Relaxed point defects in Mn5Ge3 (P63/mcm)

Each is one defect in a periodic cell, named by the atoms that it adds and removes. Nearby atoms may have rearranged, and its site needn't be the most stable one. Unless it was free, the lattice is the bulk crystal's, which may come from another functional.

One Mn vacancy (Ge36Mn59, net moment 182.5 μB), relaxed in r2SCAN:
95
Lattice="0 0 10.0039 10.7855 6.227 0 -10.7855 6.227 0" pbc="T T T"
Mn -3.588 2.08 0
Mn 3.588 2.08 0
Mn 7.19 4.151 0.001
Mn 0 8.294 0
Ge 1.403 2.484 1.208
Ge -2.145 3.77 1.208
Mn -4.446 4.728 1.242
Mn -9.062 6.24 1.242
Ge -6.434 6.227 1.248
Ge 0.742 6.2 1.208
Mn 2.722 7.713 1.242
Ge 5.014 8.686 1.248
Ge 1.42 9.996 1.248
Mn -0.863 1.498 1.283
Ge 5.01 3.769 1.252
Mn 2.73 4.73 1.283
Mn -1.866 6.226 1.283
Mn 5.333 6.227 1.252
Ge 7.949 6.231 1.252
Mn -4.464 7.732 1.252
Ge -2.174 8.681 1.252
Mn -0.869 10.949 1.252
Mn 0 4.151 2.412
Mn -3.592 2.089 2.501
Mn 3.582 2.072 2.501
Mn -7.19 4.151 2.503
Mn 7.19 4.151 2.501
Mn 0.01 8.293 2.501
Mn 0.875 1.504 3.766
Ge -1.412 2.464 3.751
Ge -5.016 3.771 3.752
Ge 2.168 3.772 3.751
Mn -2.73 4.718 3.766
Mn 4.456 4.731 3.754
Ge -7.948 6.225 3.752
Mn -5.329 6.228 3.75
Ge -0.755 6.218 3.751
Mn 1.856 6.233 3.766
Ge 6.436 6.23 3.751
Mn 9.059 6.229 3.754
Mn -2.73 7.721 3.754
Mn 4.463 7.728 3.75
Ge -5.019 8.686 3.751
Ge 2.178 8.685 3.752
Ge -1.418 9.992 3.751
Mn 0.866 10.952 3.75
Mn -3.593 2.077 5.002
Mn 3.593 2.077 5.002
Mn -7.19 4.151 5.003
Mn 0 4.151 5.002
Mn 7.19 4.151 5.001
Mn 0 8.3 5.002
Mn -0.875 1.504 6.238
Mn -4.456 4.731 6.249
Mn 2.73 4.718 6.238
Mn -9.059 6.229 6.249
Mn -1.856 6.233 6.238
Mn 2.73 7.721 6.249
Ge 1.412 2.464 6.253
Ge -2.168 3.772 6.253
Ge 5.016 3.771 6.252
Ge -6.436 6.23 6.253
Ge 0.755 6.218 6.253
Mn 5.329 6.228 6.254
Ge 7.948 6.225 6.252
Mn -4.463 7.728 6.254
Ge -2.178 8.685 6.252
Ge 5.019 8.686 6.253
Ge 1.418 9.992 6.253
Mn -0.866 10.952 6.254
Mn -3.582 2.072 7.503
Mn 3.592 2.089 7.503
Mn -7.19 4.151 7.503
Mn 7.19 4.151 7.501
Mn -0.01 8.293 7.503
Mn 0 4.151 7.592
Mn 0.863 1.498 8.721
Mn -2.73 4.73 8.721
Mn 1.866 6.226 8.721
Ge -1.403 2.484 8.796
Ge -5.01 3.769 8.752
Ge 2.145 3.77 8.796
Mn 4.446 4.728 8.762
Ge -7.949 6.231 8.752
Mn -5.333 6.227 8.752
Ge -0.742 6.2 8.796
Ge 6.434 6.227 8.756
Mn 9.062 6.24 8.762
Mn -2.722 7.713 8.762
Mn 4.464 7.732 8.752
Ge -5.014 8.686 8.756
Ge 2.174 8.681 8.752
Ge -1.42 9.996 8.756
Mn 0.869 10.949 8.752
Mn -7.19 4.151 10.003

One Ge vacancy (Ge35Mn60, net moment 186.8 μB), relaxed in r2SCAN:
95
Lattice="0 0 10.0039 10.7855 6.227 0 -10.7855 6.227 0" pbc="T T T"
Mn 0 4.142 0.002
Mn 0 8.312 0.002
Mn -0.86 1.515 1.25
Ge 1.439 2.449 1.25
Ge -2.205 3.776 1.25
Ge 5.02 3.754 1.25
Mn 2.732 4.734 1.25
Mn -4.531 4.795 1.25
Mn -9.067 6.227 1.25
Mn -1.874 6.227 1.25
Ge 0.749 6.227 1.25
Mn 5.325 6.227 1.25
Ge 7.959 6.227 1.25
Mn -4.531 7.659 1.25
Mn 2.732 7.72 1.25
Ge -2.205 8.678 1.25
Ge 5.02 8.7 1.25
Ge 1.439 10.005 1.25
Mn -0.86 10.939 1.25
Mn 0 4.142 2.499
Mn -7.168 4.18 2.507
Mn 7.192 4.161 2.505
Mn -7.168 8.274 2.507
Mn 0 8.312 2.499
Mn 7.192 8.293 2.505
Ge -5.013 3.777 3.742
Ge 2.182 3.767 3.748
Ge -7.914 6.227 3.693
Ge -0.752 6.227 3.747
Mn 9.049 6.227 3.743
Ge -5.013 8.677 3.742
Ge 2.182 8.687 3.748
Mn 0.868 1.493 3.756
Ge -1.417 2.456 3.751
Mn -2.723 4.725 3.753
Mn 4.466 4.726 3.753
Mn -5.318 6.227 3.804
Mn 1.869 6.227 3.751
Ge 6.431 6.227 3.758
Mn -2.723 7.729 3.753
Mn 4.466 7.728 3.753
Ge -1.417 9.998 3.751
Mn 0.868 10.961 3.756
Mn -3.593 2.078 5.003
Mn 3.595 2.081 5.005
Mn 0.003 4.151 5.001
Mn 0.003 8.303 5.001
Mn -3.593 10.376 5.003
Mn 3.595 10.373 5.005
Mn -0.864 1.497 6.252
Ge 1.42 2.455 6.252
Ge -2.172 3.768 6.252
Ge 5.017 3.769 6.252
Mn -4.456 4.721 6.252
Mn 2.727 4.724 6.252
Mn -9.031 6.227 6.252
Ge -6.43 6.227 6.252
Mn -1.861 6.227 6.252
Ge 0.758 6.227 6.252
Mn 5.327 6.227 6.252
Ge 7.947 6.227 6.252
Mn -4.456 7.733 6.252
Mn 2.727 7.73 6.252
Ge -2.172 8.686 6.252
Ge 5.017 8.685 6.252
Ge 1.42 9.999 6.252
Mn -0.864 10.957 6.252
Mn -3.593 2.078 7.502
Mn 3.595 2.081 7.499
Mn 0.003 4.151 7.504
Mn 0.003 8.303 7.504
Mn -3.593 10.376 7.502
Mn 3.595 10.373 7.499
Mn 0.868 1.493 8.749
Mn -5.318 6.227 8.701
Ge 6.431 6.227 8.747
Mn 0.868 10.961 8.749
Ge -1.417 2.456 8.754
Ge -5.013 3.777 8.763
Ge 2.182 3.767 8.757
Mn -2.723 4.725 8.752
Mn 4.466 4.726 8.752
Ge -7.914 6.227 8.812
Ge -0.752 6.227 8.758
Mn 1.869 6.227 8.754
Mn 9.049 6.227 8.762
Mn -2.723 7.729 8.752
Mn 4.466 7.728 8.752
Ge -5.013 8.677 8.763
Ge 2.182 8.687 8.757
Ge -1.417 9.998 8.754
Mn -7.168 4.18 9.998
Mn 7.192 4.161 10
Mn -7.168 8.274 9.998
Mn 7.192 8.293 10
